Relaxed structures: Cmcm Pd3S(001) on P213 CoSi(110)

4 cells of Pd3S(001) on 3 of CoSi(110), with [100] along [1-11]; the film is strained by +2.9% and +0.0% in the plane and −3.4% along its normal. The learned potential PET-MAD placed the film on the substrate, for up to three pairs of terminations. DFT then relaxed up to 6 Å on each side of the interface, with the rest of the substrate held and the rest of the film rigid, and the same atoms of each slab alone.

The interface (48 Co, 48 Pd, 16 S and 48 Si atoms), relaxed in r2SCAN+rVV10:
160
Lattice="4.3759 6.1884 0 -8.7518 6.1884 0 0 0 38.4" pbc="T T F"
Si -6.101 6.063 7.513
Si -1.725 6.063 7.513
Si 2.651 6.063 7.513
Si -2.636 3.649 8.071
Si 1.74 3.649 8.071
Co -3.891 5.526 8.087
Co 0.485 5.526 8.087
Si -2.636 9.838 8.071
Co -3.891 11.714 8.087
Co -0.487 3.165 8.729
Co -4.863 9.353 8.729
Co -0.487 9.353 8.729
Co -7.006 7.715 8.901
Co -2.63 7.715 8.901
Co 1.746 7.715 8.901
Si -0.402 1.011 9.406
Si -4.778 7.2 9.406
Si -0.402 7.2 9.406
Co -6.1 5.308 9.648
Co -1.724 5.308 9.648
Co 2.652 5.308 9.648
Si -3.966 4.651 10.159
Si 0.41 4.651 10.159
Si -3.966 10.839 10.159
Si -1.781 3.07 10.522
Si -6.157 9.258 10.522
Si -1.781 9.258 10.522
Co 0.465 2.43 11.119
Si -6.975 6.781 11.095
Si -2.599 6.781 11.095
Si 1.777 6.781 11.095
Co -3.911 8.618 11.119
Co 0.465 8.618 11.119
Co -4.842 6.191 11.767
Co -0.467 6.191 11.767
Co 3.909 6.191 11.767
Co -2.65 4.641 12.015
Co 1.726 4.641 12.015
Co -2.649 10.829 12.015
Si -4.786 4.063 12.641
Si -0.41 4.063 12.641
Si -4.786 10.252 12.641
Co -1.725 2.203 12.653
Co -6.1 8.391 12.653
Co -1.724 8.391 12.653
Si 0.41 1.547 13.218
Si -3.966 7.736 13.218
Si 0.41 7.736 13.218
Si -6.154 6.188 13.605
Si -1.778 6.188 13.605
Si 2.598 6.188 13.605
Si -2.604 3.67 14.202
Si 1.777 3.669 14.197
Co -3.917 5.54 14.186
Co 0.458 5.54 14.188
Si -2.596 9.853 14.212
Co -3.913 11.728 14.184
Co -0.453 3.088 14.825
Co -4.824 9.278 14.839
Co -0.459 9.279 14.848
Co -7.021 7.733 15.091
Co -2.642 7.734 15.112
Co 1.72 7.731 15.093
Si -0.402 0.962 15.732
Co -6.101 5.297 15.725
Co -1.721 5.295 15.728
Co 2.641 5.286 15.725
Si -4.765 7.154 15.753
Si -0.407 7.156 15.754
Si 0.387 4.649 16.308
Si -3.994 4.656 16.306
Si -3.971 10.841 16.307
Si -1.766 3.063 16.682
Si -6.155 9.264 16.68
Si -1.732 9.234 16.775
Co 0.462 2.423 17.285
Si -6.955 6.745 17.346
Si 1.787 6.735 17.335
Co -3.892 8.608 17.331
Co 0.463 8.617 17.315
Si -2.556 6.772 17.402
Co -4.808 6.204 17.896
Co -0.44 6.217 17.917
Co 3.94 6.233 17.875
Co -2.658 4.611 18.038
Co 1.69 4.589 18.098
Co -2.647 10.779 18.074
Co -1.684 2.154 18.743
Si -0.514 4.131 18.818
Co -6.12 8.439 18.755
Si -4.877 10.36 18.783
Si -4.688 4.17 19.019
Co -1.528 8.369 18.992
Si 0.368 1.448 19.511
Si -4.098 7.652 19.467
Si 0.654 7.734 19.481
Pd -6.471 6.197 19.979
Pd 2.525 6.067 20.153
Pd -3.288 9.749 20.319
Pd 1.121 3.529 20.435
Pd -2.522 3.997 20.453
Pd -0.438 5.831 20.602
Pd -5.186 4.12 21.383
Pd -3.466 6.422 21.376
S -1.617 7.891 21.355
Pd -5.367 8.413 21.499
Pd -0.804 1.896 21.599
Pd 0.798 8.047 21.832
S 2.761 4.509 21.914
Pd -3.94 11.681 22.004
S -0.842 4.136 22.304
S -6.086 6.169 22.298
Pd -2.968 8.944 23
Pd -2.925 4.394 23.203
Pd 1.436 5.795 23.197
Pd -7.376 7.779 23.28
Pd -6.657 5.174 24.548
Pd -0.603 9.183 24.594
Pd -2.354 2.063 24.661
Pd 3.82 6.068 24.709
Pd -2.291 6.747 24.686
S 0.04 6.928 24.671
Pd -4.923 7.633 24.725
S -4.284 9.938 24.669
Pd -0.54 4.527 24.772
S -4.3 5.368 24.763
S -0.08 2.231 24.869
Pd 2.131 3.655 24.878
Pd -2.924 4.372 26.246
Pd 1.452 5.92 26.246
Pd -7.3 7.467 26.246
Pd -2.924 9.014 26.246
S -1.518 3.377 27.747
S 2.858 4.925 27.747
S -5.894 6.472 27.747
S -1.518 8.019 27.747
Pd -0.932 1.145 27.775
Pd 0.783 3.57 27.774
Pd -5.308 4.239 27.775
Pd -0.932 5.786 27.775
Pd -3.593 6.664 27.774
Pd 0.783 8.211 27.774
Pd -5.308 8.88 27.775
Pd -3.593 11.305 27.774
Pd -2.88 4.344 29.302
Pd 1.496 5.891 29.302
Pd -7.256 7.438 29.302
Pd -2.88 8.985 29.302
Pd -2.095 1.995 30.602
Pd 2.281 3.542 30.602
Pd -0.405 4.385 30.604
Pd -6.471 5.089 30.602
Pd 3.971 5.932 30.604
Pd -2.095 6.636 30.602
Pd -4.781 7.479 30.604
Pd -0.405 9.026 30.604
S 0.179 2.176 30.945
S -4.197 5.271 30.945
S 0.179 6.818 30.945
S -4.197 9.912 30.945

The strained slab of Cmcm Pd3S(001) alone (48 Pd and 16 S atoms), relaxed in r2SCAN+rVV10:
64
Lattice="4.3759 6.1884 0 -8.7518 6.1884 0 0 0 25.6" pbc="T T F"
Pd -5.264 5.437 7.139
Pd -3.889 3.283 8.026
Pd -2.777 9.892 7.96
Pd 1.519 6.961 8.093
S -1.632 3.692 8.611
S 2.57 5.014 8.713
S -5.8 6.957 8.688
S -1.564 8.133 8.658
Pd -3.502 6.802 8.914
Pd -0.89 5.863 9.014
Pd -5.201 9.113 8.999
Pd 0.745 3.643 9.072
Pd -4.163 11.615 9.643
Pd -1.154 1.814 9.876
Pd -5.56 4.997 9.851
Pd 0.118 8.117 10.222
Pd -2.862 4.421 10.488
Pd -7.124 7.577 10.468
Pd 1.552 5.795 10.644
Pd -2.818 8.992 10.568
S 0.081 2.21 12.066
Pd -0.543 4.48 12.105
S -4.29 5.325 12.09
Pd -2.273 6.716 12.144
Pd -4.884 7.588 12.148
S -4.271 9.965 12.122
Pd 2.138 3.587 12.166
Pd 3.839 6.088 12.225
S 0.035 6.838 12.203
Pd -2.312 2.107 12.349
Pd -6.682 5.231 12.283
Pd -0.572 9.233 12.487
Pd -2.927 4.387 13.719
Pd 1.449 5.934 13.719
Pd -7.303 7.481 13.719
Pd -2.927 9.028 13.719
Pd -0.935 1.159 15.248
S -1.521 3.392 15.22
Pd 0.78 3.584 15.247
Pd -5.311 4.254 15.248
S 2.855 4.939 15.22
Pd -0.935 5.801 15.248
S -5.897 6.486 15.22
Pd -3.596 6.679 15.247
S -1.521 8.033 15.22
Pd 0.78 8.226 15.247
Pd -5.311 8.895 15.248
Pd -3.596 11.32 15.247
Pd -2.883 4.358 16.774
Pd 1.493 5.905 16.774
Pd -7.259 7.452 16.774
Pd -2.883 9 16.774
Pd -2.098 2.01 18.075
Pd 2.278 3.557 18.075
Pd -0.408 4.399 18.077
Pd -6.474 5.104 18.075
Pd 3.968 5.947 18.077
Pd -2.098 6.651 18.075
Pd -4.784 7.494 18.077
Pd -0.408 9.041 18.077
S 0.176 2.191 18.418
S -4.2 5.285 18.418
S 0.176 6.832 18.418
S -4.2 9.927 18.418

The interface (48 Co, 48 Pd, 16 S and 48 Si atoms), relaxed in r2SCAN+rVV10:
160
Lattice="4.3759 6.1884 0 -8.7518 6.1884 0 0 0 38.4" pbc="T T F"
Si -6.101 6.063 7.324
Si -1.725 6.063 7.324
Si 2.651 6.063 7.324
Si -2.636 3.649 7.882
Si 1.74 3.649 7.882
Co -3.891 5.526 7.898
Co 0.485 5.526 7.898
Si -2.636 9.838 7.882
Co -3.891 11.714 7.898
Co -0.487 3.165 8.54
Co -4.863 9.353 8.54
Co -0.487 9.353 8.54
Co -7.006 7.715 8.711
Co -2.63 7.715 8.711
Co 1.746 7.715 8.711
Si -0.402 1.011 9.217
Si -4.778 7.2 9.217
Si -0.402 7.2 9.217
Co -6.1 5.308 9.458
Co -1.724 5.308 9.458
Co 2.652 5.308 9.458
Si -3.966 4.651 9.969
Si 0.41 4.651 9.969
Si -3.966 10.839 9.969
Si -1.781 3.07 10.333
Si -6.157 9.258 10.333
Si -1.781 9.258 10.333
Co 0.465 2.43 10.93
Si -6.975 6.781 10.905
Si -2.599 6.781 10.905
Si 1.777 6.781 10.905
Co -3.911 8.618 10.93
Co 0.465 8.618 10.93
Co -4.842 6.191 11.578
Co -0.467 6.191 11.578
Co 3.909 6.191 11.578
Co -2.65 4.641 11.826
Co 1.726 4.641 11.826
Co -2.649 10.829 11.826
Co -1.725 2.203 12.464
Si -4.786 4.063 12.452
Si -0.41 4.063 12.452
Co -6.1 8.391 12.464
Co -1.724 8.391 12.464
Si -4.786 10.252 12.452
Si 0.41 1.547 13.029
Si -3.966 7.736 13.029
Si 0.41 7.736 13.029
Si -6.154 6.188 13.416
Si -1.778 6.188 13.416
Si 2.598 6.188 13.416
Si -2.609 3.666 14.01
Si 1.779 3.67 14.006
Co -3.92 5.541 14
Co 0.463 5.543 13.988
Si -2.6 9.859 14.014
Co -3.915 11.732 13.995
Co -0.455 3.091 14.641
Co -4.823 9.285 14.663
Co -0.472 9.275 14.666
Co -7.017 7.74 14.914
Co -2.666 7.729 14.911
Co 1.729 7.731 14.904
Si -0.396 0.967 15.532
Co -1.746 5.287 15.525
Co 2.641 5.283 15.549
Si -0.418 7.149 15.519
Co -6.111 5.285 15.55
Si -4.786 7.154 15.572
Si -3.983 4.652 16.125
Si 0.408 4.655 16.096
Si -3.939 10.845 16.126
Si -1.778 3.069 16.512
Si -6.158 9.298 16.507
Si -1.81 9.251 16.548
Co 0.432 2.475 17.096
Si -2.622 6.723 17.15
Si -6.939 6.779 17.14
Si 1.823 6.769 17.143
Co -3.926 8.632 17.139
Co 0.447 8.621 17.086
Co -0.453 6.187 17.623
Co 3.983 6.21 17.637
Co -4.837 6.193 17.725
Co -2.672 4.576 17.918
Co 1.686 4.654 17.987
Co -2.62 10.833 18.03
Si -0.479 4.15 18.538
Si -4.83 3.977 18.564
Co -6.146 8.546 18.627
Si -4.747 10.374 18.57
Co -1.657 2.192 18.699
Co -1.809 8.256 18.7
Si 0.367 7.599 19.083
Si 0.533 1.379 19.174
Si -4.137 7.71 19.303
Pd 2.879 6.019 20.02
S 1.827 3.921 20.121
S -6.781 5.082 20.329
Pd -4.351 5.402 20.341
Pd -1.67 4.458 20.51
S -2.241 6.796 20.545
S -2.471 2.13 20.733
Pd -4.671 9.589 20.808
Pd -6.337 7.33 20.898
Pd -1.833 9.237 21.111
Pd -0.208 2.065 21.239
Pd 0.005 6.962 21.266
Pd 0.714 4.487 22.062
Pd -3.85 11.939 22.078
Pd -3.709 3.302 22.215
Pd -3.728 7.445 22.199
S -0.688 0.747 23.673
Pd 1.304 2.128 23.67
Pd -1.318 3.058 23.729
Pd 3.012 4.545 23.705
S -0.679 5.411 23.679
Pd -5.754 6.138 23.676
Pd 1.357 6.798 23.742
S -5.125 8.496 23.705
Pd -3.077 9.853 23.714
S -5.154 3.935 23.819
Pd -1.303 7.705 23.754
Pd -3.006 5.304 23.879
Pd -3.703 2.891 25.25
Pd 0.673 4.438 25.25
Pd -8.079 5.985 25.25
Pd -3.703 7.532 25.25
S -2.304 1.902 26.769
Pd -0.004 2.099 26.756
S 2.072 3.449 26.769
Pd -1.726 4.308 26.756
S -6.68 4.997 26.769
Pd -4.38 5.193 26.756
Pd 2.649 5.855 26.756
S -2.304 6.544 26.769
Pd -0.004 6.74 26.756
Pd -6.102 7.402 26.756
Pd -1.726 8.95 26.756
Pd -4.38 9.835 26.756
Pd -3.705 2.892 28.286
Pd 0.67 4.439 28.286
Pd -8.081 5.986 28.286
Pd -3.705 7.533 28.286
Pd 1.397 2.091 29.745
Pd -1.251 2.984 29.747
Pd 3.125 4.531 29.747
Pd -2.979 5.186 29.745
Pd -5.627 6.079 29.747
Pd 1.397 6.733 29.745
Pd -1.251 7.626 29.747
Pd -2.978 9.827 29.745
S -0.71 0.768 29.913
S -5.086 3.863 29.913
S -0.71 5.41 29.913
S -5.086 8.504 29.913
Pd -3.578 2.8 31.159
Pd 0.798 4.348 31.159
Pd -7.954 5.895 31.159
Pd -3.578 7.442 31.159

The strained slab of Cmcm Pd3S(001) alone (48 Pd and 16 S atoms), relaxed in r2SCAN+rVV10:
64
Lattice="4.3759 6.1884 0 -8.7518 6.1884 0 0 0 24" pbc="T T F"
S -2.499 2.057 6.641
S 1.875 3.603 6.641
S -6.876 5.151 6.641
S -2.5 6.697 6.641
Pd -0.23 2.248 7.06
Pd -1.923 4.495 7.061
Pd -4.607 5.342 7.061
Pd 2.451 6.043 7.063
Pd -0.232 6.89 7.062
Pd -6.299 7.589 7.061
Pd -1.924 9.137 7.063
Pd -4.608 9.984 7.062
Pd -3.789 2.969 8.334
Pd 0.586 4.516 8.334
Pd -8.165 6.064 8.334
Pd -3.789 7.61 8.334
Pd 1.283 2.203 9.828
Pd -1.377 3.083 9.828
Pd 2.999 4.631 9.828
Pd -3.093 5.297 9.827
Pd -5.752 6.178 9.828
Pd 1.283 6.845 9.827
Pd -1.377 7.725 9.828
Pd -3.093 9.939 9.827
S -0.758 0.826 9.913
S -5.134 3.92 9.913
S -0.758 5.467 9.913
S -5.134 8.562 9.913
Pd -3.716 2.918 11.4
Pd 0.66 4.465 11.4
Pd -8.092 6.012 11.4
Pd -3.716 7.559 11.4
S -2.316 1.929 12.918
Pd -0.017 2.126 12.905
S 2.059 3.477 12.918
Pd -1.739 4.335 12.905
S -6.692 5.024 12.918
Pd -4.393 5.22 12.905
Pd 2.637 5.883 12.905
S -2.316 6.571 12.918
Pd -0.017 6.768 12.905
Pd -6.115 7.43 12.905
Pd -1.739 8.977 12.905
Pd -4.393 9.862 12.905
Pd -3.718 2.919 14.436
Pd 0.658 4.466 14.436
Pd -8.094 6.013 14.436
Pd -3.718 7.56 14.436
Pd 1.385 2.118 15.895
Pd -1.264 3.011 15.896
Pd 3.112 4.559 15.896
Pd -2.991 5.213 15.895
Pd -5.64 6.106 15.896
Pd 1.385 6.76 15.895
Pd -1.264 7.653 15.896
Pd -2.991 9.854 15.895
S -0.723 0.796 16.062
S -5.099 3.89 16.062
S -0.723 5.437 16.062
S -5.099 8.531 16.062
Pd -3.591 2.827 17.308
Pd 0.785 4.375 17.308
Pd -7.966 5.922 17.308
Pd -3.591 7.469 17.308
